Relaxed structures from a DFT study of Ni(EtCp) adsorbed on Si-terminated NiSi2(111)

They can include metastable forms and reference structures, such as a clean host or a free molecule. Learned potentials proposed many of the starting structures, and made any amorphous part.

A slab (C7H9Ni37Si72), relaxed in rev-vdW-DF2 with the first 54 atoms held:
125
Lattice="11.5344 0 0 -5.7672 9.9891 0 0 0 30" pbc="T T F"
Si 0 2.22 6
Si 3.845 2.22 6
Si 7.69 2.22 6
Si -1.922 5.55 6
Si 1.922 5.55 6
Si 5.767 5.55 6
Si -3.845 8.879 6
Si 0 8.879 6
Si 3.845 8.879 6
Ni 1.922 1.11 6.785
Ni 5.767 1.11 6.785
Ni 9.612 1.11 6.785
Ni 0 4.44 6.785
Ni 3.845 4.44 6.785
Ni 7.69 4.44 6.785
Ni -1.922 7.769 6.785
Ni 1.922 7.769 6.785
Ni 5.767 7.769 6.785
Si 0 0 7.57
Si 3.845 0 7.57
Si 7.69 0 7.57
Si -1.922 3.33 7.57
Si 1.922 3.33 7.57
Si 5.767 3.33 7.57
Si -3.845 6.659 7.57
Si 0 6.659 7.57
Si 3.845 6.659 7.57
Si 1.922 1.11 9.139
Si 5.767 1.11 9.139
Si 9.612 1.11 9.139
Si 0 4.44 9.139
Si 3.845 4.44 9.139
Si 7.69 4.44 9.139
Si -1.922 7.769 9.139
Si 1.922 7.769 9.139
Si 5.767 7.769 9.139
Ni 0 0 9.924
Ni 3.845 0 9.924
Ni 7.69 0 9.924
Ni -1.922 3.33 9.924
Ni 1.922 3.33 9.924
Ni 5.767 3.33 9.924
Ni -3.845 6.659 9.924
Ni 0 6.659 9.924
Ni 3.845 6.659 9.924
Si 0 2.22 10.709
Si 3.845 2.22 10.709
Si 7.69 2.22 10.709
Si -1.922 5.55 10.709
Si 1.922 5.55 10.709
Si 5.767 5.55 10.709
Si -3.845 8.879 10.709
Si 0 8.879 10.709
Si 3.845 8.879 10.709
Si -1.9 3.317 12.271
Si 1.967 3.317 12.265
Si 5.799 3.315 12.279
Si -3.815 6.638 12.281
Si 0.032 6.639 12.277
Si 3.877 6.643 12.275
Si -5.732 9.962 12.265
Si -1.883 9.964 12.278
Si 1.952 9.968 12.275
Ni 0.038 2.205 13.004
Ni 3.88 2.202 13.066
Ni 7.724 2.199 13.063
Ni -1.887 5.526 13.073
Ni 1.96 5.528 13.068
Ni 5.797 5.532 13.081
Ni -3.813 8.857 13.065
Ni 0.038 8.853 13.066
Ni 3.884 8.862 13.066
Si 1.962 1.087 13.839
Si 9.651 1.095 13.845
Si 5.805 1.084 13.854
Si 0.037 4.419 13.853
Si 3.879 4.417 13.88
Si 7.727 4.416 13.857
Si -1.885 7.746 13.857
Si 1.962 7.748 13.855
Si 5.802 7.75 13.879
Si 0.067 2.177 15.289
Si 3.907 2.192 15.448
Si -3.792 8.826 15.449
Si 3.906 8.857 15.45
Si 7.744 2.19 15.463
Si -1.871 5.495 15.484
Si 1.966 5.502 15.458
Si 5.806 5.522 15.465
Si 0.062 8.831 15.454
Ni 1.992 1.061 16.134
Ni 9.685 1.092 16.132
Ni 0.049 4.376 16.146
Ni 7.717 4.41 16.146
Ni 5.822 1.067 16.158
Ni 3.893 4.405 16.206
Ni -1.864 7.725 16.161
Ni 1.984 7.732 16.158
Ni 5.817 7.736 16.206
Si 2.02 3.291 16.949
Si 5.823 3.288 16.911
Si -3.789 6.617 16.916
Si 0.06 6.601 16.916
Si 3.889 6.628 16.899
Si -5.705 9.92 16.938
Si -1.857 9.942 16.873
Si 1.997 9.969 16.884
Si 9.605 3.305 17.048
Ni 0.119 2.149 17.553
C 9.477 3.391 19.042
C -0.61 3.118 19.298
H -2.471 4.368 19.322
H 3.998 9.126 19.3
H 7.709 2.03 19.434
C 8.791 2.159 19.472
H 0.127 3.904 19.45
C -0.492 1.773 19.687
H 1.561 9.632 19.748
C 9.71 1.197 19.807
H 0.413 1.307 20.078
C 3.701 9.755 20.167
C 2.266 9.423 20.569
H 2.169 8.357 20.818
H 4.397 9.467 20.976
H 7.719 0.024 21.442

A slab (C7H9Ni37Si72), relaxed in rev-vdW-DF2 with the first 54 atoms held:
125
Lattice="11.5344 0 0 -5.7672 9.9891 0 0 0 30" pbc="T T F"
Si 0 2.22 6
Si 3.845 2.22 6
Si 7.69 2.22 6
Si -1.922 5.55 6
Si 1.922 5.55 6
Si 5.767 5.55 6
Si -3.845 8.879 6
Si 0 8.879 6
Si 3.845 8.879 6
Ni 1.922 1.11 6.785
Ni 5.767 1.11 6.785
Ni 9.612 1.11 6.785
Ni 0 4.44 6.785
Ni 3.845 4.44 6.785
Ni 7.69 4.44 6.785
Ni -1.922 7.769 6.785
Ni 1.922 7.769 6.785
Ni 5.767 7.769 6.785
Si 0 0 7.57
Si 3.845 0 7.57
Si 7.69 0 7.57
Si -1.922 3.33 7.57
Si 1.922 3.33 7.57
Si 5.767 3.33 7.57
Si -3.845 6.659 7.57
Si 0 6.659 7.57
Si 3.845 6.659 7.57
Si 1.922 1.11 9.139
Si 5.767 1.11 9.139
Si 9.612 1.11 9.139
Si 0 4.44 9.139
Si 3.845 4.44 9.139
Si 7.69 4.44 9.139
Si -1.922 7.769 9.139
Si 1.922 7.769 9.139
Si 5.767 7.769 9.139
Ni 0 0 9.924
Ni 3.845 0 9.924
Ni 7.69 0 9.924
Ni -1.922 3.33 9.924
Ni 1.922 3.33 9.924
Ni 5.767 3.33 9.924
Ni -3.845 6.659 9.924
Ni 0 6.659 9.924
Ni 3.845 6.659 9.924
Si 0 2.22 10.709
Si 3.845 2.22 10.709
Si 7.69 2.22 10.709
Si -1.922 5.55 10.709
Si 1.922 5.55 10.709
Si 5.767 5.55 10.709
Si -3.845 8.879 10.709
Si 0 8.879 10.709
Si 3.845 8.879 10.709
Si -1.892 3.308 12.274
Si 1.956 3.301 12.27
Si 5.8 3.311 12.275
Si -3.806 6.64 12.277
Si 0.024 6.649 12.264
Si 3.889 6.648 12.264
Si -5.727 9.968 12.28
Si -1.892 9.972 12.28
Si 1.953 9.98 12.277
Ni 1.959 5.534 13.005
Ni 0.038 2.2 13.062
Ni 3.878 2.202 13.071
Ni 7.72 2.205 13.065
Ni -1.877 5.526 13.073
Ni 5.803 5.533 13.066
Ni -3.803 8.854 13.085
Ni 0.033 8.86 13.065
Ni 3.882 8.859 13.059
Si 9.648 1.094 13.846
Si 1.959 7.751 13.839
Si 1.96 1.093 13.868
Si 5.801 1.092 13.858
Si 0.047 4.412 13.862
Si 3.884 4.416 13.85
Si 7.729 4.42 13.856
Si -1.877 7.742 13.883
Si 5.805 7.747 13.874
Si 1.977 5.525 15.286
Si 3.902 8.845 15.436
Si 0.061 2.19 15.466
Si 3.882 2.192 15.482
Si 7.738 2.198 15.452
Si -1.848 5.511 15.46
Si 5.811 5.511 15.452
Si -3.779 8.835 15.465
Si 0.039 8.853 15.45
Ni 9.66 1.079 16.145
Ni 3.88 4.41 16.141
Ni 1.971 7.753 16.132
Ni 1.971 1.062 16.165
Ni 5.817 1.084 16.161
Ni 0.085 4.405 16.161
Ni 7.748 4.411 16.16
Ni -1.863 7.728 16.211
Ni 5.826 7.73 16.196
Si -1.852 3.307 16.902
Si 5.806 3.313 16.911
Si -3.79 6.614 16.898
Si 0.031 6.649 16.949
Si 3.921 6.67 16.929
Si -5.719 9.955 16.868
Si -1.871 9.964 16.925
Si 1.973 9.973 16.878
Si 1.967 3.237 17.112
Ni 1.988 5.593 17.541
H -0.151 1.329 18.946
C 2.07 3.149 19.129
C 2.536 4.564 19.291
H 2.759 2.334 19.39
H 3.585 4.832 19.395
C 0.701 3.134 19.692
C 1.432 5.324 19.721
H 9.43 2.69 19.812
C -0.083 1.884 19.907
C 0.325 4.426 19.966
H 1.477 6.36 20.056
H -0.657 4.744 20.313
C 10.053 2.075 20.481
H 9.549 1.105 20.602
H 0.507 1.211 20.558
H -1.448 2.568 21.464

A slab (C7H9Ni37Si72), relaxed in rev-vdW-DF2 with the first 54 atoms held:
125
Lattice="11.5344 0 0 -5.7672 9.9891 0 0 0 30" pbc="T T F"
Si 0 2.22 6
Si 3.845 2.22 6
Si 7.69 2.22 6
Si -1.922 5.55 6
Si 1.922 5.55 6
Si 5.767 5.55 6
Si -3.845 8.879 6
Si 0 8.879 6
Si 3.845 8.879 6
Ni 1.922 1.11 6.785
Ni 5.767 1.11 6.785
Ni 9.612 1.11 6.785
Ni 0 4.44 6.785
Ni 3.845 4.44 6.785
Ni 7.69 4.44 6.785
Ni -1.922 7.769 6.785
Ni 1.922 7.769 6.785
Ni 5.767 7.769 6.785
Si 0 0 7.57
Si 3.845 0 7.57
Si 7.69 0 7.57
Si -1.922 3.33 7.57
Si 1.922 3.33 7.57
Si 5.767 3.33 7.57
Si -3.845 6.659 7.57
Si 0 6.659 7.57
Si 3.845 6.659 7.57
Si 1.922 1.11 9.139
Si 5.767 1.11 9.139
Si 9.612 1.11 9.139
Si 0 4.44 9.139
Si 3.845 4.44 9.139
Si 7.69 4.44 9.139
Si -1.922 7.769 9.139
Si 1.922 7.769 9.139
Si 5.767 7.769 9.139
Ni 0 0 9.924
Ni 3.845 0 9.924
Ni 7.69 0 9.924
Ni -1.922 3.33 9.924
Ni 1.922 3.33 9.924
Ni 5.767 3.33 9.924
Ni -3.845 6.659 9.924
Ni 0 6.659 9.924
Ni 3.845 6.659 9.924
Si 0 2.22 10.709
Si 3.845 2.22 10.709
Si 7.69 2.22 10.709
Si -1.922 5.55 10.709
Si 1.922 5.55 10.709
Si 5.767 5.55 10.709
Si -3.845 8.879 10.709
Si 0 8.879 10.709
Si 3.845 8.879 10.709
Si -1.893 3.309 12.275
Si 1.95 3.309 12.279
Si 5.8 3.314 12.275
Si -3.812 6.641 12.277
Si 0.032 6.627 12.265
Si 3.885 6.637 12.278
Si -5.735 9.973 12.281
Si -1.901 9.976 12.271
Si 1.962 9.973 12.266
Ni 0.031 8.854 13.003
Ni 0.029 2.202 13.081
Ni 3.879 2.201 13.063
Ni 7.722 2.194 13.067
Ni -1.886 5.527 13.068
Ni 1.955 5.527 13.065
Ni 5.808 5.528 13.066
Ni -3.808 8.86 13.072
Ni 3.878 8.862 13.064
Si 5.798 1.083 13.847
Si 1.961 7.746 13.839
Si 1.961 1.089 13.857
Si 9.644 1.089 13.88
Si 0.036 4.42 13.879
Si 3.885 4.419 13.854
Si 7.727 4.415 13.856
Si -1.887 7.747 13.851
Si 5.805 7.748 13.856
Si 0.069 8.843 15.288
Si 1.976 5.508 15.447
Si 3.915 8.859 15.448
Si 0.041 2.197 15.464
Si 3.898 2.187 15.465
Si 7.735 2.178 15.453
Si -1.862 5.533 15.457
Si 5.838 5.518 15.454
Si -3.774 8.861 15.482
Ni 1.959 1.1 16.146
Ni 5.816 1.054 16.135
Ni 1.997 7.732 16.133
Ni -1.845 7.756 16.142
Ni 9.662 1.082 16.206
Ni 0.052 4.412 16.204
Ni 3.907 4.413 16.159
Ni 7.751 4.404 16.159
Ni 5.833 7.74 16.16
Si -1.875 3.306 16.898
Si 1.984 3.301 16.91
Si 5.82 3.278 16.895
Si -3.766 6.637 16.913
Si 0.081 6.591 16.947
Si 3.917 6.627 16.872
Si -5.705 9.961 16.916
Si 2.01 9.967 16.938
Si 3.858 0.014 17.048
Ni 0.115 8.806 17.552
C 3.713 0.071 19.044
H 7.562 1.912 19.275
C -1.102 8.936 19.294
H -3.109 9.936 19.32
H 4.041 2.284 19.428
H -1.421 7.906 19.438
C 4.449 1.273 19.471
C 0.13 9.493 19.681
C 5.742 0.949 19.798
C 6.855 1.889 20.131
H 0.976 8.926 20.068
H 6.452 2.912 20.216
H 8.105 0.527 21.302
C 7.633 1.516 21.397
H 8.432 2.246 21.59
H 6.97 1.491 22.275

A slab (C7H9Ni37Si72), relaxed in rev-vdW-DF2 with the first 54 atoms held:
125
Lattice="11.5344 0 0 -5.7672 9.9891 0 0 0 30" pbc="T T F"
Si 0 2.22 6
Si 3.845 2.22 6
Si 7.69 2.22 6
Si -1.922 5.55 6
Si 1.922 5.55 6
Si 5.767 5.55 6
Si -3.845 8.879 6
Si 0 8.879 6
Si 3.845 8.879 6
Ni 1.922 1.11 6.785
Ni 5.767 1.11 6.785
Ni 9.612 1.11 6.785
Ni 0 4.44 6.785
Ni 3.845 4.44 6.785
Ni 7.69 4.44 6.785
Ni -1.922 7.769 6.785
Ni 1.922 7.769 6.785
Ni 5.767 7.769 6.785
Si 0 0 7.57
Si 3.845 0 7.57
Si 7.69 0 7.57
Si -1.922 3.33 7.57
Si 1.922 3.33 7.57
Si 5.767 3.33 7.57
Si -3.845 6.659 7.57
Si 0 6.659 7.57
Si 3.845 6.659 7.57
Si 1.922 1.11 9.139
Si 5.767 1.11 9.139
Si 9.612 1.11 9.139
Si 0 4.44 9.139
Si 3.845 4.44 9.139
Si 7.69 4.44 9.139
Si -1.922 7.769 9.139
Si 1.922 7.769 9.139
Si 5.767 7.769 9.139
Ni 0 0 9.924
Ni 3.845 0 9.924
Ni 7.69 0 9.924
Ni -1.922 3.33 9.924
Ni 1.922 3.33 9.924
Ni 5.767 3.33 9.924
Ni -3.845 6.659 9.924
Ni 0 6.659 9.924
Ni 3.845 6.659 9.924
Si 0 2.22 10.709
Si 3.845 2.22 10.709
Si 7.69 2.22 10.709
Si -1.922 5.55 10.709
Si 1.922 5.55 10.709
Si 5.767 5.55 10.709
Si -3.845 8.879 10.709
Si 0 8.879 10.709
Si 3.845 8.879 10.709
Si -1.877 3.303 12.269
Si 1.956 3.307 12.28
Si 5.786 3.304 12.269
Si -3.813 6.656 12.269
Si 0.048 6.65 12.271
Si 3.861 6.651 12.27
Si -5.731 9.972 12.28
Si -1.891 9.971 12.279
Si 1.954 9.954 12.27
Ni 7.724 2.171 13.029
Ni -1.862 5.545 13.027
Ni 5.774 5.546 13.028
Ni 0.039 2.197 13.073
Ni 3.878 2.196 13.075
Ni 1.958 5.525 13.087
Ni -3.808 8.862 13.074
Ni 0.032 8.862 13.091
Ni 3.883 8.863 13.087
Si 7.724 4.42 13.675
Si 1.961 1.088 13.88
Si 5.805 1.093 13.881
Si 9.651 1.093 13.876
Si 0.036 4.415 13.873
Si 3.885 4.415 13.877
Si -1.887 7.746 13.877
Si 1.96 7.748 13.876
Si 5.807 7.749 13.873
Si 7.745 2.156 15.394
Si -1.839 5.531 15.389
Si 5.795 5.533 15.391
Si 0.061 2.186 15.472
Si 3.897 2.185 15.471
Si 1.98 5.509 15.477
Si -3.789 8.85 15.472
Si 0.045 8.855 15.481
Si 3.908 8.855 15.477
Ni 7.744 4.405 15.866
Ni 1.979 1.075 16.183
Ni 5.828 1.104 16.208
Ni 9.664 1.104 16.202
Ni 0.037 4.401 16.197
Ni 3.922 4.399 16.201
Ni -1.885 7.719 16.2
Ni 1.978 7.74 16.182
Ni 5.839 7.724 16.194
Si 1.979 3.3 16.918
Si 5.958 3.384 16.932
Si 9.534 3.384 16.928
Si 7.74 6.467 16.92
Si 0.044 6.621 16.904
Si 3.913 6.621 16.909
Si -5.715 9.956 16.918
Si -1.865 9.956 16.92
Si 1.979 9.973 16.91
Ni 7.745 4.441 18.282
H -3.969 8.111 19.237
H -1.73 6.917 19.503
H 8.136 2.125 19.919
C 7.955 3.197 19.962
H 5.71 3.338 19.992
C 6.676 3.837 19.986
H -1.503 4.064 20.023
C 8.955 4.222 20.003
C 6.891 5.251 20.035
C 8.306 5.5 20.066
H 6.111 6.009 20.063
C -3.446 8.039 20.204
C -2.532 6.817 20.257
H -2.862 8.962 20.331
H -4.209 8.008 20.997
H -2.017 6.785 21.234

A slab (C7H9Ni37Si72), relaxed in rev-vdW-DF2 with the first 54 atoms held:
125
Lattice="11.5344 0 0 -5.7672 9.9891 0 0 0 30" pbc="T T F"
Si 0 2.22 6
Si 3.845 2.22 6
Si 7.69 2.22 6
Si -1.922 5.55 6
Si 1.922 5.55 6
Si 5.767 5.55 6
Si -3.845 8.879 6
Si 0 8.879 6
Si 3.845 8.879 6
Ni 1.922 1.11 6.785
Ni 5.767 1.11 6.785
Ni 9.612 1.11 6.785
Ni 0 4.44 6.785
Ni 3.845 4.44 6.785
Ni 7.69 4.44 6.785
Ni -1.922 7.769 6.785
Ni 1.922 7.769 6.785
Ni 5.767 7.769 6.785
Si 0 0 7.57
Si 3.845 0 7.57
Si 7.69 0 7.57
Si -1.922 3.33 7.57
Si 1.922 3.33 7.57
Si 5.767 3.33 7.57
Si -3.845 6.659 7.57
Si 0 6.659 7.57
Si 3.845 6.659 7.57
Si 1.922 1.11 9.139
Si 5.767 1.11 9.139
Si 9.612 1.11 9.139
Si 0 4.44 9.139
Si 3.845 4.44 9.139
Si 7.69 4.44 9.139
Si -1.922 7.769 9.139
Si 1.922 7.769 9.139
Si 5.767 7.769 9.139
Ni 0 0 9.924
Ni 3.845 0 9.924
Ni 7.69 0 9.924
Ni -1.922 3.33 9.924
Ni 1.922 3.33 9.924
Ni 5.767 3.33 9.924
Ni -3.845 6.659 9.924
Ni 0 6.659 9.924
Ni 3.845 6.659 9.924
Si 0 2.22 10.709
Si 3.845 2.22 10.709
Si 7.69 2.22 10.709
Si -1.922 5.55 10.709
Si 1.922 5.55 10.709
Si 5.767 5.55 10.709
Si -3.845 8.879 10.709
Si 0 8.879 10.709
Si 3.845 8.879 10.709
Si -1.89 3.326 12.27
Si 1.971 3.32 12.271
Si 5.785 3.32 12.27
Si -3.808 6.643 12.28
Si 0.032 6.641 12.279
Si 3.878 6.623 12.271
Si -5.722 9.963 12.269
Si -1.889 9.967 12.28
Si 1.941 9.964 12.269
Ni 0.061 2.215 13.028
Ni 7.697 2.216 13.029
Ni 3.878 8.83 13.027
Ni 3.883 2.194 13.088
Ni -1.886 5.533 13.074
Ni 1.955 5.531 13.09
Ni 5.808 5.531 13.088
Ni -3.807 8.857 13.073
Ni 0.033 8.856 13.075
Si 9.647 1.09 13.675
Si 1.959 1.086 13.872
Si 5.808 1.084 13.88
Si 0.035 4.417 13.877
Si 3.883 4.418 13.876
Si 7.732 4.417 13.878
Si -1.885 7.748 13.88
Si 1.96 7.751 13.878
Si 5.806 7.752 13.872
Si 0.083 2.204 15.392
Si 7.716 2.204 15.394
Si 3.899 8.819 15.39
Si 3.903 2.177 15.478
Si -1.866 5.523 15.469
Si 1.968 5.522 15.479
Si 5.833 5.523 15.477
Si -3.787 8.847 15.473
Si 0.053 8.845 15.472
Ni 9.664 1.082 15.867
Ni 1.959 1.071 16.195
Ni 5.847 1.067 16.206
Ni 0.038 4.393 16.202
Ni 3.901 4.407 16.182
Ni 7.765 4.393 16.203
Ni -1.868 7.738 16.183
Ni 1.984 7.76 16.203
Ni 5.817 7.761 16.196
Si 7.885 0.044 16.934
Si 11.45 0.053 16.923
Si 9.67 3.142 16.926
Si 1.965 3.291 16.91
Si 5.835 3.291 16.91
Si -3.793 6.626 16.917
Si 0.056 6.627 16.919
Si 3.9 6.64 16.902
Si -1.868 9.96 16.919
Ni 9.682 1.075 18.282
H -4.496 9.131 19.291
H 4.771 7.984 19.489
H 7.587 2.133 19.919
C 8.812 0.247 20.021
C -0.681 1.323 20.024
H 0.389 1.514 20.043
C 8.562 1.655 19.962
C 9.83 2.321 19.969
H -1.544 3.397 19.961
C 10.229 0.028 20.073
H 2.288 9.455 20.058
C -4.877 8.732 20.245
C 5.132 8.687 20.262
H 7.074 7.722 20.367
H -4.483 9.363 21.056
H 4.786 8.268 21.225
